Relaxed structures: amorphous Ca40Al33Si27 oxide

A learned potential made each cell by melting and quenching, and DFT then relaxed it at 0 K.

A cell of the glass, with its volume free (Al14Ca17O60Si11), relaxed in r2SCAN+rVV10:
102
Lattice="11.0808 0 0 0 11.0808 0 0 0 11.0808" pbc="T T T"
O 3.729 8.384 0.173
O 2.88 4.1 0.408
O 1.222 0.253 0.468
O 6.174 9.33 0.62
O 5.099 5.739 0.825
Si 0.552 9.903 0.772
O 6.936 2.846 0.87
O 4.087 1.818 1.101
O 1.919 6.456 1.065
O 10.045 10.123 1.087
Ca 6.04 0.557 1.235
Al 3.41 5.527 1.263
Si 4.746 8.983 1.326
Si 9.345 6.151 1.393
Ca 9.23 2.818 1.465
O 7.734 6.505 1.529
Ca 8.037 8.838 1.925
O 10.049 7.499 1.954
Al 6.073 6.357 2.159
O 1.171 9.367 2.188
O 4.192 10.233 2.18
O 9.822 4.922 2.336
O 5.066 7.811 2.444
O 8.273 0.391 2.474
Ca 2.336 0.697 2.527
Ca 5.297 3.264 2.573
Al 9.961 10.939 2.69
O 10.997 1.188 2.904
O 3.37 5.215 2.985
Al 0.04 8.304 3.045
Ca 1.091 5.16 3.275
O 6.203 1.352 3.578
O 5.997 5.345 3.619
O 3.574 2.288 3.697
O 8.45 2.797 3.735
Ca 3.164 8.487 3.74
Si 7.791 1.325 3.781
O 9.925 9.477 3.781
O 1.156 7.35 3.987
O 7.486 8.007 3.984
Al 4.363 5.524 4.408
Ca 8.405 5.261 4.478
O 2.561 10.497 4.499
O 1.477 3.46 4.738
Ca 4.558 0.479 4.799
Ca 10.637 2.313 4.776
Al 8.854 8.468 4.917
O 8.464 0.522 5.043
Si 3.006 2.992 5.06
O 4.077 7.017 5.231
O 9.917 7.125 5.155
O 3.906 4.284 5.528
O 9.977 4.271 5.737
Al 0.505 7.343 5.653
Ca 6.05 7.787 5.844
Al 1.753 10.44 6.001
O 5.065 9.834 6.115
O 3.317 1.853 6.182
O 0.714 0.746 6.305
O 0.886 8.913 6.316
O 1.15 5.985 6.509
O 8.073 8.648 6.528
O 7.089 5.264 6.745
Al 8.696 0.473 6.757
Al 0.092 4.687 6.947
O 9.726 1.821 7.16
Ca 8.571 3.647 7.369
Ca 3.252 6.303 7.442
O 7.165 0.787 7.497
Si 4.316 9.71 7.535
O 2.79 10.343 7.498
Si 0.223 1.644 7.569
O 0.809 3.162 7.657
O 9.557 10.318 7.653
Si 8.607 9.049 8.003
O 4.48 8.223 8.081
Ca 3.549 1.555 8.256
Si 6.574 5.264 8.298
O 10.146 5.152 8.364
Ca 0.524 9.414 8.508
O 5.058 5.614 8.575
O 5.016 10.809 8.613
Si 6.625 0.01 8.807
O 9.599 8.023 8.766
O 0.429 0.775 8.919
O 7.345 9.598 8.92
O 7.095 3.838 9.014
O 7.484 6.406 9.113
Al 9.246 6.352 9.269
O 2.033 6.663 9.377
O 4.757 2.839 9.87
Ca 5.491 7.401 9.959
O 6.806 0.981 10.08
O 2.369 2.124 10.051
Al 6.475 2.772 10.273
Ca 0.805 4.806 10.28
Al 0.772 1.557 10.475
O 0.917 8.866 10.673
Al 2.163 7.596 10.823
O 9.761 5.952 10.914
Si 3.562 2.729 10.971
O 10.85 2.843 10.989

A cell of the glass, with its volume free (Al14Ca16O59Si11), relaxed in r2SCAN+rVV10:
100
Lattice="10.8746 0 0 0 10.8746 0 0 0 10.8746" pbc="T T T"
O 0.633 10.417 0.144
O 1.311 4.965 0.151
O 4.458 8.459 0.159
O 8.703 8.224 0.344
Al 6.257 1.776 0.535
Ca 3.164 3.47 0.536
Al 4.779 6.621 0.6
O 6.52 7.037 0.556
O 5.181 4.809 0.678
Si 8.113 6.732 0.708
Al 10.171 0.495 0.825
Ca 8.998 3.567 0.796
O 6.423 0.161 1.182
O 10.732 2.114 1.156
O 0.686 7.21 1.541
Al 0.925 5.388 1.816
O 6.957 2.873 1.872
Al 5.683 4.066 2.181
O 3.913 6.681 2.171
Ca 3.919 9.512 2.21
O 8.579 6.476 2.274
O 9.753 10.648 2.325
O 4.407 2.882 2.436
O 1.938 4.011 2.408
O 10.28 4.395 2.396
O 2.138 1.377 2.573
Al 0.744 2.718 2.563
Ca 8.583 8.88 2.763
Al 0.953 7.725 3.208
Si 3.543 1.799 3.326
Ca 6.78 0.968 3.408
Al 9.751 5.723 3.447
O 5.623 8.133 3.423
O 4.486 0.476 3.546
O 5.778 5.291 3.483
Si 4.837 6.681 3.502
O 2.172 8.905 3.577
O 0.771 6.011 3.672
Ca 0.636 10.676 3.794
O 10.362 8.343 4.049
O 0.272 2.311 4.232
Ca 2.767 4.67 4.361
O 7.474 9.933 4.484
O 3.304 2.525 4.743
O 4.001 6.581 4.867
Al 6.172 8.875 4.92
O 9.116 6.078 5.026
Al 10.087 7.469 5.584
O 6.578 1.787 5.679
Si 10.666 2.642 5.726
O 9.122 2.088 5.778
Ca 6.502 5.295 5.909
O 6.733 7.552 5.936
Ca 2.854 8.358 5.922
O 10.709 10.439 5.923
Ca 4.352 0.984 6.015
O 4.989 9.593 5.967
O 0.809 7.057 6.224
O 10.736 4.162 6.261
Ca 8.6 10.424 6.393
O 2.413 10.617 6.379
Si 7.73 2.336 6.642
O 2.523 4.645 6.623
Al 0.968 5.436 6.82
Si 0.966 0.164 6.883
O 0.696 1.822 6.858
O 9.087 8.179 6.901
O 7.641 3.803 7.243
Si 7.564 7.73 7.333
O 5.028 4.756 7.507
O 3.779 2.416 7.703
Si 3.623 4.041 7.683
Al 5.206 9.493 7.707
O 8.027 1.245 7.907
O 7.46 6.358 8.122
O 6.913 9.04 8.102
O 4.076 8.28 8.202
O 5.012 0.159 8.421
Ca 9.248 5.005 8.369
O 0.616 5.392 8.521
O 0.692 10.642 8.457
Ca 0.943 3.03 8.91
Al 4.043 1.387 9.146
O 2.911 4.248 9.144
O 9.659 2.916 9.278
Si 8.539 1.754 9.391
Ca 6.215 4.793 9.42
O 1.81 7.596 9.539
Al 2.028 5.796 9.663
Si 3.392 8.171 9.71
O 2.299 1.397 9.77
Si 1.632 10.779 9.799
O 2.887 9.817 9.859
O 3.779 6.438 10.012
O 7.314 2.514 10.154
O 9.001 0.522 10.333
O 4.763 2.077 10.558
O 8.525 5.501 10.604
Ca 10.864 8.224 10.603
Ca 6.701 9.349 10.584

A cell of the glass, with its volume free (Al14Ca17O60Si11), relaxed in r2SCAN+rVV10:
102
Lattice="11.0858 0 0 0 11.0858 0 0 0 11.0858" pbc="T T T"
O 1.124 9.687 0.138
O 6.985 10.779 0.223
Si 5.586 0.502 0.657
O 10.324 2.887 0.707
O 5.826 2.063 0.825
Al 7.079 3.21 0.837
Ca 0.552 0.978 0.874
O 2.439 4.754 0.898
O 6.733 4.917 1.151
O 8.393 7.454 1.183
O 2.356 7.556 1.215
O 9.515 0.147 1.438
Al 4.088 7.165 1.405
O 4.885 8.744 1.35
Si 1.652 8.977 1.529
Ca 0.356 6.299 1.621
Al 7.885 5.988 1.945
O 5.165 0.064 2.241
O 1.448 2.693 2.234
Al 9.605 3.393 2.182
O 9.451 5.163 2.307
Ca 9.215 9.272 2.309
O 2.72 9.941 2.338
O 7.944 2.857 2.361
Si 2.331 4.095 2.375
O 0.369 8.613 2.473
Si 4.378 9.754 2.521
O 4.611 6.554 2.938
O 3.631 3.601 3.164
Ca 5.588 4.484 3.197
O 1.435 5.16 3.217
O 0.661 0.589 3.414
O 7.126 6.14 3.521
Si 0.762 2.153 3.637
O 10.343 2.854 3.707
O 7.246 8.654 3.83
Al 5.821 7.481 3.892
O 4.653 9.094 3.974
Ca 7.765 1.345 4.066
Ca 0.716 9.802 4.503
Ca 8.764 5.002 4.585
O 9.43 9.799 4.569
O 6.1 2.899 4.855
O 1.529 2.707 4.951
Si 8.329 8.729 5.004
Ca 3.828 2.39 5.077
O 8.989 7.236 5.334
Ca 1.92 5.145 5.369
O 5.473 7.106 5.64
O 8.487 2.75 5.739
O 4.095 4.632 5.935
O 10.757 5.39 5.857
O 6.594 0.336 5.95
O 0.261 8.027 6.129
Ca 10.65 3.045 6.17
Si 7.014 3.337 6.169
O 7.276 4.916 6.312
Ca 4.161 9.15 6.27
Si 10.256 6.856 6.357
O 2.1 9.928 6.437
Si 4.561 6.073 6.53
O 7.558 8.991 6.463
O 3.12 6.908 6.76
Si 7.463 10.526 7.023
O 8.931 11.052 7.238
O 4.023 1.233 7.324
Al 5.723 1.074 7.419
Ca 7.358 6.843 7.421
Al 1.027 8.996 7.39
O 6.331 2.709 7.522
O 0.118 1.48 7.642
O 1.628 3.62 7.684
O 9.708 6.766 7.848
O 5.209 5.956 8.003
Ca 3.942 3.563 8.125
O 6.433 10.715 8.281
Al 10.164 0.292 8.36
Si 0.868 2.565 8.645
Al 3.07 7.266 8.586
O 3.996 8.763 8.629
O 0.091 9.969 8.574
O 1.374 7.941 8.772
Ca 0.36 5.682 8.978
Ca 3.007 11.051 9.045
O 10.642 3.494 9.141
O 2.598 5.724 9.3
O 7.418 7.331 9.635
O 1.593 1.71 9.794
O 9.472 0.995 9.852
Ca 6.318 5.258 9.971
Al 0.122 8.8 9.993
O 4.587 3.875 10.107
Ca 5.652 8.981 10.157
Al 9.503 2.77 10.268
O 7.925 3.415 10.403
O 9.39 9.382 10.436
Al 3.516 5.088 10.647
O 10.579 7.165 10.56
Al 8.825 7.686 10.586
O 4.494 11.064 10.687
O 4.571 6.477 10.988
Al 8.713 10.939 11.032

A cell of the glass, with its volume free (Al12Ca16O56Si11), relaxed in r2SCAN+rVV10:
95
Lattice="10.6124 0 0 0 10.6124 0 0 0 10.6124" pbc="T T T"
O 9.303 0.27 0.008
Al 4.285 2.956 0.024
O 1.356 0.231 0.194
O 0.125 2.607 0.181
Ca 6.87 7.827 0.203
Si 5.072 0.022 0.389
O 5.744 3.755 0.431
O 10.165 5.894 0.484
O 4.823 6.805 0.862
O 0.059 8.386 0.998
O 8.562 3.979 1.077
Ca 2.801 7.802 1.051
O 3.965 9.768 1.104
O 6.3 0.709 1.238
O 3.12 3.071 1.323
Ca 1.213 4.449 1.323
Al 9.511 9.65 1.344
Al 6.937 4.137 1.637
Al 1.414 10.539 1.946
O 8.1 8.812 1.964
Ca 9.464 2.322 2.248
O 6.969 5.823 2.188
O 10.302 0.075 2.483
O 2.402 6.087 2.545
Al 5.443 6.587 2.504
O 1.842 1.381 2.838
Si 3.152 2.322 2.783
Ca 9.148 6.077 2.779
O 2.065 9.188 2.802
O 4.422 1.345 2.944
Al 6.155 1.348 2.948
O 6.93 2.885 2.912
O 5.736 8.313 2.952
O 10.602 4.21 3.172
Si 7.154 9.004 3.3
Ca 4.005 9.826 3.672
O 6.99 10.57 3.687
Al 3.208 5.159 3.804
O 3.117 3.446 3.9
O 4.881 5.692 3.925
Ca 1.711 7.66 4.329
O 10.162 7.358 4.429
O 8.436 4.706 4.462
O 9.766 2.253 4.617
Si 9.814 3.901 4.59
O 7.735 8.23 4.594
Ca 0.653 0.536 4.697
Ca 6.372 3.954 4.948
O 2.365 5.673 5.239
O 5.864 1.711 5.339
O 3.845 8.225 5.44
Si 9.179 8.155 5.417
O 2.605 0.004 5.483
Ca 7.999 0.907 5.699
O 9.703 9.708 5.69
O 0.04 4.507 5.887
Si 1.346 5.314 6.401
Ca 5.018 6.595 6.401
Al 3.389 9.497 6.497
O 8.297 2.916 6.67
O 4.468 4.432 6.722
Al 5.075 1.504 6.864
O 8.87 7.53 6.87
O 1.154 6.773 7.12
O 4.813 10.307 7.333
O 3.464 2.075 7.393
O 1.882 4.21 7.488
O 6.962 5.079 7.469
Si 3.448 3.686 7.681
Si 7.341 3.517 7.814
O 7.592 10.491 7.804
Ca 10.238 3.315 7.908
O 2.286 9.044 7.874
O 6.089 2.454 8.031
Ca 9.619 9.564 8.005
O 6.473 7.704 8.128
Al 6.231 9.441 8.139
Al 8.116 6.501 8.184
Si 2.152 7.438 8.245
O 3.594 6.785 8.332
O 0.257 1.045 8.587
O 9.568 5.365 8.583
Ca 2.608 0.518 8.84
O 8.208 3.292 9.203
O 3.65 3.886 9.298
Ca 5.241 5.621 9.515
O 9.19 7.963 9.541
Ca 7.308 1.287 9.735
O 1.336 7.344 9.684
O 7.469 5.958 9.895
O 5.938 9.785 9.878
Al 8.823 4.823 10.147
Si 0.088 1.115 10.21
O 4.391 1.262 10.15
Si 10.423 7.334 10.379

A cell of the glass, with its volume free (Al14Ca16O59Si11), relaxed in r2SCAN+rVV10:
100
Lattice="11.0162 0 0 0 11.0162 0 0 0 11.0162" pbc="T T T"
O 9.882 1.331 0.423
O 3.827 6.644 0.42
O 0.216 8.132 0.37
Al 0.31 2.305 0.468
O 7.725 3.708 0.474
O 3.581 3.621 0.796
Al 9.35 4.334 0.872
O 9.447 5.953 1.415
Ca 5.577 4.543 1.586
O 6.12 10.71 1.721
Ca 7.97 1.835 1.939
O 1.424 2.287 1.854
Si 2.546 3.457 1.984
Ca 0.57 6.798 1.957
Al 3.807 7.268 2.023
O 8.391 8.175 2.023
O 9.863 3.377 2.259
O 1.793 4.916 2.323
O 5.137 8.32 2.323
O 2.359 8.089 2.581
Si 5.333 9.832 2.83
Al 8.593 6.659 2.863
O 7.188 5.525 3.027
O 4.242 5.928 3.123
O 6.418 3.066 3.329
O 3.925 10.526 3.304
O 3.23 3.313 3.522
Ca 8.488 9.528 3.63
Al 10.231 4.253 3.743
Al 2.607 9.404 3.701
O 8.419 0.778 3.832
Al 2.848 5.097 3.782
O 10.275 6.121 3.819
Ca 1.307 1.733 4.127
Si 7.18 4.269 4.123
O 6.231 9.566 4.201
O 1.227 10.409 4.193
Ca 5.938 6.993 4.543
O 8.715 4.024 4.592
O 8.254 7.387 4.624
Ca 4.835 1.845 4.739
O 0.468 3.62 4.721
O 2.164 5.984 5.113
Al 9.891 7.205 5.224
O 3.128 8.594 5.18
O 10.361 8.936 5.189
Si 8.653 0.833 5.417
O 6.458 4.769 5.472
Si 0.264 10.244 5.511
O 10.327 0.632 5.58
O 2.721 1.372 5.825
Al 6.342 10 5.908
Si 3.001 7.148 5.956
O 8.072 10.399 6.035
O 4.457 6.563 6.163
O 5.289 0.258 6.277
O 7.958 1.952 6.306
Ca 0.863 4.646 6.583
O 10.473 6.62 6.75
Ca 8.397 4.039 6.88
O 4.652 2.713 6.97
Ca 3.266 10.106 6.988
O 0.928 10.3 6.953
O 5.994 8.775 7.088
Si 3.184 2.084 7.213
Ca 5.176 4.819 7.33
O 2.164 7.5 7.291
O 2.15 3.223 7.704
O 10.312 3.583 7.925
Ca 9.252 9.553 7.871
Ca 0.29 1.53 8.015
Ca 6.409 1.496 7.973
Al 0.618 7.157 8.015
O 3.118 0.891 8.361
O 6.865 3.757 8.546
Si 6.231 8.787 8.711
O 9.253 0.722 8.76
O 0.771 5.679 8.943
O 10.977 8.506 8.867
O 7.75 8.371 9.027
O 4.043 5.401 9.131
Al 10.398 4.666 9.276
O 5.924 10.284 9.306
O 5.113 7.822 9.394
O 8.89 5.411 9.727
Ca 2.389 4.184 9.835
Al 7.348 4.584 9.984
Al 2.667 0.632 10.094
Si 4.756 6.422 10.132
O 1.449 1.935 10.192
O 1.513 10.28 10.177
Si 9.053 0.452 10.341
Si 0.267 9.274 10.299
O 9.738 9.963 10.497
O 6.171 5.739 10.648
O 7.502 0.672 10.817
O 4.194 0.59 10.907
O 10.793 3.905 10.855
Ca 8.854 7.621 10.926
Al 5.814 10.999 10.968

A cell of the glass, with its volume free (Al14Ca17O60Si11), relaxed in r2SCAN+rVV10:
102
Lattice="11.0046 0 0 0 11.0046 0 0 0 11.0046" pbc="T T T"
Si 2.171 8.673 0.024
O 2.427 4.818 0.053
O 3.792 0.385 0.271
Ca 1.651 0.868 0.289
O 9.963 3.064 0.439
Al 5.383 8.167 0.434
O 8.682 0.477 0.513
O 10.887 5.43 0.797
Si 1.484 5.876 0.807
Ca 9.961 7.569 0.803
Al 5.017 10.599 1.217
O 6.125 6.752 1.296
Al 5.797 2.261 1.441
O 4.273 3.212 1.48
O 1.998 9.337 1.515
O 4.846 9.059 2.005
O 0.575 0.454 2.155
O 2.179 6.249 2.206
O 5.784 0.706 2.293
O 7.002 3.207 2.28
O 10.561 9.147 2.485
Ca 9.892 4.23 2.561
Ca 9.269 0.58 2.706
Si 0.979 9.999 2.686
O 9.005 7.16 2.787
Ca 3.199 4.398 3.108
Ca 3.128 8.053 3.192
Ca 6.892 6.552 3.491
O 0.971 4.107 3.59
Si 9.45 8.489 3.595
O 8.294 9.665 3.682
Si 6.968 3.59 3.849
O 10.101 2.281 3.912
Ca 6.016 9.936 3.975
O 8.279 4.505 4.114
O 1.718 9.667 4.054
O 5.725 4.583 4.294
Si 0.518 2.821 4.487
O 1.792 1.816 4.623
O 4.953 8.006 4.624
O 7.011 2.284 4.828
O 10.18 8.43 5.012
O 3.551 3.982 5.332
O 2.592 7.174 5.283
O 7.661 7.265 5.409
O 4.499 1.152 5.47
Al 3.198 2.289 5.52
Si 4.068 7.533 5.901
Al 6.17 1.203 6.003
O 0.17 3.414 5.996
Ca 8.871 3.372 6.003
Al 5.208 4.642 6.092
Ca 1.732 5.207 6.098
O 6.594 10.51 6.08
Ca 0.967 8.604 6.2
Ca 8.63 9.535 6.232
O 4.615 6.203 6.65
Si 7.855 6.416 6.734
O 6.937 5.037 6.848
O 9.345 0.89 6.944
O 9.327 5.683 7.036
Ca 3.335 10.797 6.983
O 3.929 8.592 7.142
O 2.669 2.173 7.251
O 6.972 1.9 7.413
O 1.192 10.696 7.395
O 4.942 3.508 7.508
O 0.727 6.594 7.501
Ca 0.379 1.879 7.612
O 7.795 7.67 7.853
Si 8.208 1.074 8.066
Si 3.448 3.318 8.123
O 2.688 4.701 8.193
Si 10.515 5.838 8.196
O 10.139 9.172 8.174
Ca 5.908 9.293 8.263
O 4.752 0.186 8.545
Al 0.325 10.267 8.825
O 10.616 4.369 8.927
Ca 3.91 6.53 8.899
O 7.772 10.714 8.861
Ca 6.76 3.567 9.013
Al 9.036 8.129 9.014
O 8.682 2.2 9.161
O 9.911 6.684 9.479
O 10.94 0.806 9.718
O 3.569 2.644 9.669
O 5.935 7.392 9.845
Al 4.651 1.144 9.933
O 1.483 9.72 10.036
O 5.208 4.871 10.221
Al 9.796 4.594 10.514
Al 9.581 1.632 10.556
O 8.043 5.066 10.552
O 8.626 8.78 10.568
Al 7.786 10.3 10.613
O 5.997 1.993 10.691
O 3.672 8.202 10.721
Al 6.524 5.966 10.771
Al 3.922 3.935 10.938
O 1.264 7.311 10.991
O 6.127 9.861 11.002
